Relaxed structures from a DFT study of AlCpI adsorbed on Al-terminated γ-TiAl(110)

They can include metastable forms and reference structures, such as a clean host or a free molecule. Learned potentials proposed many of the starting structures, and made any amorphous part.

A slab (Al49C5H5ITi36), relaxed in rev-vdW-DF2 with the first 48 atoms held:
96
Lattice="12.1905 0 0 -4.0635 11.2331 0 0 0 27.5" pbc="T T F"
Al 0 1.404 6
Al 4.064 1.404 6
Al 8.127 1.404 6
Al 0 4.212 6
Al 4.064 4.212 6
Al 8.127 4.212 6
Al 0 7.021 6
Al 4.064 7.021 6
Al 8.127 7.021 6
Al 0 9.829 6
Al 4.064 9.829 6
Al 8.127 9.829 6
Ti 2.032 0 7.404
Ti 6.095 0 7.404
Ti 10.159 0 7.404
Ti 2.032 2.808 7.404
Ti 6.095 2.808 7.404
Ti 10.159 2.808 7.404
Ti -2.032 5.617 7.404
Ti 2.032 5.617 7.404
Ti 6.095 5.617 7.404
Ti -2.032 8.425 7.404
Ti 2.032 8.425 7.404
Ti 6.095 8.425 7.404
Al 0 1.404 8.808
Al 4.064 1.404 8.808
Al 8.127 1.404 8.808
Al 0 4.212 8.808
Al 4.064 4.212 8.808
Al 8.127 4.212 8.808
Al 0 7.021 8.808
Al 4.064 7.021 8.808
Al 8.127 7.021 8.808
Al 0 9.829 8.808
Al 4.064 9.829 8.808
Al 8.127 9.829 8.808
Ti 2.032 0 10.212
Ti 6.095 0 10.212
Ti 10.159 0 10.212
Ti 2.032 2.808 10.212
Ti 6.095 2.808 10.212
Ti 10.159 2.808 10.212
Ti -2.032 5.617 10.212
Ti 2.032 5.617 10.212
Ti 6.095 5.617 10.212
Ti -2.032 8.425 10.212
Ti 2.032 8.425 10.212
Ti 6.095 8.425 10.212
Al 0 1.39 11.627
Al 4.069 1.42 11.648
Al 8.126 1.404 11.628
Al 0 4.2 11.612
Al 8.124 4.223 11.639
Al 0.002 7.035 11.612
Al 4.065 7.009 11.643
Al 8.115 7.016 11.645
Al 0.003 9.844 11.631
Al 4.06 9.823 11.634
Al 8.124 9.818 11.637
Al 4.073 4.214 11.652
Ti 2.031 0.003 13.046
Ti 6.101 0.026 13.045
Ti 10.17 2.794 13.014
Ti -1.977 5.621 13.002
Ti 1.969 5.61 13.012
Ti -2.011 8.432 13.044
Ti 2.018 8.43 13.032
Ti 6.096 11.207 13.036
Ti 2 2.806 13.055
Ti 6.133 2.836 13.093
Ti 6.084 5.61 13.146
Ti 6.074 8.404 13.06
Al 8.156 1.391 14.347
Al -0.003 7.027 14.35
Al 4.046 9.823 14.346
Al -0.017 1.391 14.36
Al 4.059 1.421 14.367
Al -0.027 4.205 14.363
Al 3.97 4.202 14.41
Al 3.974 7.026 14.424
Al 8.205 7.025 14.356
Al 0.009 9.843 14.359
Al 8.133 9.814 14.361
Al 8.298 4.191 14.458
Al 6.173 5.498 15.711
H 2.096 6.803 16.672
C 3.047 6.354 16.946
H 2.53 4.173 17.056
C 3.277 4.959 17.149
I 8.28 4.229 17.245
C 4.241 7.043 17.182
H 4.378 8.123 17.182
C 4.606 4.785 17.545
C 5.259 6.083 17.535
H 5.078 3.848 17.836
H 6.14 6.328 18.13

A slab (Al49C5H5ITi36), relaxed in rev-vdW-DF2 with the first 48 atoms held:
96
Lattice="12.1905 0 0 -4.0635 11.2331 0 0 0 27.5" pbc="T T F"
Al 0 1.404 6
Al 4.064 1.404 6
Al 8.127 1.404 6
Al 0 4.212 6
Al 4.064 4.212 6
Al 8.127 4.212 6
Al 0 7.021 6
Al 4.064 7.021 6
Al 8.127 7.021 6
Al 0 9.829 6
Al 4.064 9.829 6
Al 8.127 9.829 6
Ti 2.032 0 7.404
Ti 6.095 0 7.404
Ti 10.159 0 7.404
Ti 2.032 2.808 7.404
Ti 6.095 2.808 7.404
Ti 10.159 2.808 7.404
Ti -2.032 5.617 7.404
Ti 2.032 5.617 7.404
Ti 6.095 5.617 7.404
Ti -2.032 8.425 7.404
Ti 2.032 8.425 7.404
Ti 6.095 8.425 7.404
Al 0 1.404 8.808
Al 4.064 1.404 8.808
Al 8.127 1.404 8.808
Al 0 4.212 8.808
Al 4.064 4.212 8.808
Al 8.127 4.212 8.808
Al 0 7.021 8.808
Al 4.064 7.021 8.808
Al 8.127 7.021 8.808
Al 0 9.829 8.808
Al 4.064 9.829 8.808
Al 8.127 9.829 8.808
Ti 2.032 0 10.212
Ti 6.095 0 10.212
Ti 10.159 0 10.212
Ti 2.032 2.808 10.212
Ti 6.095 2.808 10.212
Ti 10.159 2.808 10.212
Ti -2.032 5.617 10.212
Ti 2.032 5.617 10.212
Ti 6.095 5.617 10.212
Ti -2.032 8.425 10.212
Ti 2.032 8.425 10.212
Ti 6.095 8.425 10.212
Al -0.005 1.388 11.648
Al 4.063 1.418 11.627
Al 8.128 1.404 11.626
Al -0.002 4.198 11.631
Al 4.066 4.224 11.637
Al 8.13 4.217 11.632
Al -0.002 7.007 11.613
Al 4.075 7.026 11.647
Al 8.126 7.032 11.643
Al 0 9.841 11.613
Al 4.066 9.817 11.639
Al 8.118 9.827 11.652
Ti 6.083 0.013 13.013
Ti 2.033 2.806 13.047
Ti 6.094 2.834 13.035
Ti 10.154 2.781 13.044
Ti -2.019 5.61 13.03
Ti 2.011 5.611 13.046
Ti -1.971 8.43 13.013
Ti 1.975 8.42 13.005
Ti 2.064 0.003 13.055
Ti 6.119 5.637 13.058
Ti 6.109 8.431 13.145
Ti 6.059 11.205 13.09
Al 8.098 1.418 14.343
Al 8.145 4.215 14.341
Al 0.006 1.387 14.369
Al 4.08 1.418 14.361
Al -0.01 4.198 14.359
Al 4.059 4.229 14.362
Al -0.001 7.014 14.352
Al 3.99 7.02 14.36
Al 8.216 7.013 14.43
Al 0.026 9.837 14.364
Al 8.221 9.838 14.404
Al 3.891 9.851 14.455
Al 6.018 8.569 15.714
H -2.219 6.939 16.67
C 9.062 7.474 16.936
H 7.571 5.832 17.149
H -2.415 9.598 17.069
C 7.811 6.894 17.173
C 8.962 8.882 17.166
I 3.981 9.95 17.24
C 6.886 7.938 17.538
C 7.657 9.172 17.564
H 7.271 10.145 17.864
H 5.993 7.765 18.142

A slab (Al49C5H5ITi36), relaxed in rev-vdW-DF2 with the first 48 atoms held:
96
Lattice="12.1905 0 0 -4.0635 11.2331 0 0 0 27.5" pbc="T T F"
Al 0 1.404 6
Al 4.064 1.404 6
Al 8.127 1.404 6
Al 0 4.212 6
Al 4.064 4.212 6
Al 8.127 4.212 6
Al 0 7.021 6
Al 4.064 7.021 6
Al 8.127 7.021 6
Al 0 9.829 6
Al 4.064 9.829 6
Al 8.127 9.829 6
Ti 2.032 0 7.404
Ti 6.095 0 7.404
Ti 10.159 0 7.404
Ti 2.032 2.808 7.404
Ti 6.095 2.808 7.404
Ti 10.159 2.808 7.404
Ti -2.032 5.617 7.404
Ti 2.032 5.617 7.404
Ti 6.095 5.617 7.404
Ti -2.032 8.425 7.404
Ti 2.032 8.425 7.404
Ti 6.095 8.425 7.404
Al 0 1.404 8.808
Al 4.064 1.404 8.808
Al 8.127 1.404 8.808
Al 0 4.212 8.808
Al 4.064 4.212 8.808
Al 8.127 4.212 8.808
Al 0 7.021 8.808
Al 4.064 7.021 8.808
Al 8.127 7.021 8.808
Al 0 9.829 8.808
Al 4.064 9.829 8.808
Al 8.127 9.829 8.808
Ti 2.032 0 10.212
Ti 6.095 0 10.212
Ti 10.159 0 10.212
Ti 2.032 2.808 10.212
Ti 6.095 2.808 10.212
Ti 10.159 2.808 10.212
Ti -2.032 5.617 10.212
Ti 2.032 5.617 10.212
Ti 6.095 5.617 10.212
Ti -2.032 8.425 10.212
Ti 2.032 8.425 10.212
Ti 6.095 8.425 10.212
Al -0.001 1.395 11.635
Al 4.065 1.411 11.635
Al 8.124 1.403 11.635
Al 0.003 4.201 11.625
Al 4.061 4.22 11.642
Al 8.127 4.213 11.635
Al 0.007 7.019 11.62
Al 4.056 7.016 11.645
Al 8.136 7.022 11.643
Al 0.007 9.838 11.621
Al 4.058 9.822 11.637
Al 8.128 9.832 11.625
Ti 6.096 0.002 13.043
Ti 2.03 2.806 13.047
Ti 10.159 2.795 13.042
Ti -1.991 5.605 13.008
Ti -1.977 8.433 13.009
Ti -2.023 11.231 13.048
Ti 6.089 2.819 13.053
Ti 1.993 5.618 13.063
Ti 6.099 5.624 13.077
Ti 2.003 8.416 13.057
Ti 6.083 8.416 13.056
Ti 6.079 11.217 13.054
Al 8.128 9.829 14.337
Al -0.003 1.394 14.362
Al 4.066 1.41 14.367
Al 8.121 1.401 14.368
Al -0.012 4.195 14.36
Al 4.052 4.22 14.371
Al 8.142 4.211 14.36
Al 4.035 7.016 14.384
Al 0.005 9.839 14.355
Al 4.045 9.817 14.369
Al -0.049 7.016 14.51
Al 8.148 7.005 14.483
Al 8.908 7.66 16.878
H 5.779 8.411 17.128
I -0.491 7.141 17.282
H 7.56 10.405 17.406
C 6.676 8.379 17.741
C 7.631 9.416 17.854
C 7.16 7.253 18.445
H 6.675 6.282 18.509
C 8.718 8.942 18.65
H -2.595 9.51 18.949
C 8.42 7.591 19.023
H 9.039 6.95 19.646

A slab (Al49C5H5ITi36), relaxed in rev-vdW-DF2 with the first 48 atoms held:
96
Lattice="12.1905 0 0 -4.0635 11.2331 0 0 0 27.5" pbc="T T F"
Al 0 1.404 6
Al 4.064 1.404 6
Al 8.127 1.404 6
Al 0 4.212 6
Al 4.064 4.212 6
Al 8.127 4.212 6
Al 0 7.021 6
Al 4.064 7.021 6
Al 8.127 7.021 6
Al 0 9.829 6
Al 4.064 9.829 6
Al 8.127 9.829 6
Ti 2.032 0 7.404
Ti 6.095 0 7.404
Ti 10.159 0 7.404
Ti 2.032 2.808 7.404
Ti 6.095 2.808 7.404
Ti 10.159 2.808 7.404
Ti -2.032 5.617 7.404
Ti 2.032 5.617 7.404
Ti 6.095 5.617 7.404
Ti -2.032 8.425 7.404
Ti 2.032 8.425 7.404
Ti 6.095 8.425 7.404
Al 0 1.404 8.808
Al 4.064 1.404 8.808
Al 8.127 1.404 8.808
Al 0 4.212 8.808
Al 4.064 4.212 8.808
Al 8.127 4.212 8.808
Al 0 7.021 8.808
Al 4.064 7.021 8.808
Al 8.127 7.021 8.808
Al 0 9.829 8.808
Al 4.064 9.829 8.808
Al 8.127 9.829 8.808
Ti 2.032 0 10.212
Ti 6.095 0 10.212
Ti 10.159 0 10.212
Ti 2.032 2.808 10.212
Ti 6.095 2.808 10.212
Ti 10.159 2.808 10.212
Ti -2.032 5.617 10.212
Ti 2.032 5.617 10.212
Ti 6.095 5.617 10.212
Ti -2.032 8.425 10.212
Ti 2.032 8.425 10.212
Ti 6.095 8.425 10.212
Al 0.002 1.415 11.637
Al 4.067 1.409 11.632
Al 8.125 1.39 11.631
Al 0.012 4.218 11.647
Al 4.062 4.224 11.643
Al 8.125 4.198 11.613
Al 0.003 7.009 11.639
Al 8.127 7.032 11.613
Al 0.001 9.829 11.626
Al 4.059 9.813 11.648
Al 8.126 9.843 11.627
Al 4.054 7.019 11.652
Ti 2.03 0.025 13.035
Ti 6.108 2.802 13.03
Ti 10.138 2.803 13.046
Ti 6.156 5.622 13.013
Ti 10.102 5.612 13.005
Ti -2.044 8.438 13.013
Ti 2.027 11.206 13.044
Ti 6.097 11.231 13.047
Ti 2.055 2.829 13.058
Ti 2.045 5.623 13.146
Ti 1.995 8.397 13.09
Ti 6.127 8.427 13.056
Al 4.081 1.407 14.341
Al -0.029 9.842 14.343
Al -0.005 1.42 14.362
Al 8.117 1.389 14.359
Al -0.074 4.211 14.359
Al 4.152 4.204 14.43
Al 8.126 4.205 14.352
Al 4.157 7.03 14.404
Al 8.153 7.028 14.364
Al 4.069 9.811 14.369
Al 8.144 9.843 14.361
Al -0.172 7.042 14.455
Al 1.954 5.757 15.714
H 5.913 4.146 16.67
C 5 4.674 16.937
H 3.522 3.02 17.146
H 5.698 6.803 17.075
C 3.753 4.083 17.171
C 4.889 6.08 17.169
I -0.087 7.13 17.241
C 2.82 5.119 17.538
C 3.581 6.359 17.567
H 3.188 7.329 17.869
H 1.926 4.94 18.137

A slab (Al49C5H5ITi36), relaxed in rev-vdW-DF2 with the first 48 atoms held:
96
Lattice="12.1905 0 0 -4.0635 11.2331 0 0 0 27.5" pbc="T T F"
Al 0 1.404 6
Al 4.064 1.404 6
Al 8.127 1.404 6
Al 0 4.212 6
Al 4.064 4.212 6
Al 8.127 4.212 6
Al 0 7.021 6
Al 4.064 7.021 6
Al 8.127 7.021 6
Al 0 9.829 6
Al 4.064 9.829 6
Al 8.127 9.829 6
Ti 2.032 0 7.404
Ti 6.095 0 7.404
Ti 10.159 0 7.404
Ti 2.032 2.808 7.404
Ti 6.095 2.808 7.404
Ti 10.159 2.808 7.404
Ti -2.032 5.617 7.404
Ti 2.032 5.617 7.404
Ti 6.095 5.617 7.404
Ti -2.032 8.425 7.404
Ti 2.032 8.425 7.404
Ti 6.095 8.425 7.404
Al 0 1.404 8.808
Al 4.064 1.404 8.808
Al 8.127 1.404 8.808
Al 0 4.212 8.808
Al 4.064 4.212 8.808
Al 8.127 4.212 8.808
Al 0 7.021 8.808
Al 4.064 7.021 8.808
Al 8.127 7.021 8.808
Al 0 9.829 8.808
Al 4.064 9.829 8.808
Al 8.127 9.829 8.808
Ti 2.032 0 10.212
Ti 6.095 0 10.212
Ti 10.159 0 10.212
Ti 2.032 2.808 10.212
Ti 6.095 2.808 10.212
Ti 10.159 2.808 10.212
Ti -2.032 5.617 10.212
Ti 2.032 5.617 10.212
Ti 6.095 5.617 10.212
Ti -2.032 8.425 10.212
Ti 2.032 8.425 10.212
Ti 6.095 8.425 10.212
Al -0.011 1.408 11.647
Al 4.062 1.392 11.613
Al 8.133 1.415 11.644
Al -0.006 4.2 11.639
Al 4.066 4.223 11.613
Al -0.006 7.018 11.626
Al 4.07 7.031 11.625
Al 8.131 7.009 11.649
Al -0.006 9.821 11.629
Al 4.068 9.836 11.63
Al 8.125 9.829 11.641
Al 8.136 4.21 11.652
Ti 6.08 0.001 13.028
Ti 2.087 2.803 13.005
Ti 6.034 2.812 13.015
Ti 2.048 5.625 13.013
Ti 2.031 8.43 13.025
Ti -2.022 11.225 13.044
Ti 10.15 0.013 13.061
Ti 10.147 2.813 13.145
Ti -2.007 5.59 13.089
Ti 6.07 5.62 13.054
Ti -2.028 8.404 13.052
Ti 6.097 8.433 13.05
Al 0.025 7.032 14.34
Al 4.046 9.829 14.335
Al 0.074 1.401 14.364
Al 4.061 1.397 14.353
Al 8.044 1.393 14.43
Al 4.04 4.22 14.364
Al 8.034 4.221 14.402
Al 4.051 7.028 14.358
Al 8.121 7.008 14.376
Al 0.007 9.825 14.355
Al 8.136 9.832 14.369
Al 0.169 4.232 14.45
Al 10.235 2.957 15.716
H 6.366 1.156 16.662
C 7.253 1.728 16.928
H 8.818 0.152 17.111
H 6.445 3.816 17.093
C 8.529 1.2 17.159
C 7.29 3.135 17.185
I 0.041 4.397 17.234
C 9.405 2.278 17.54
C 8.579 3.477 17.586
H 8.922 4.462 17.9
H 10.307 2.135 18.138
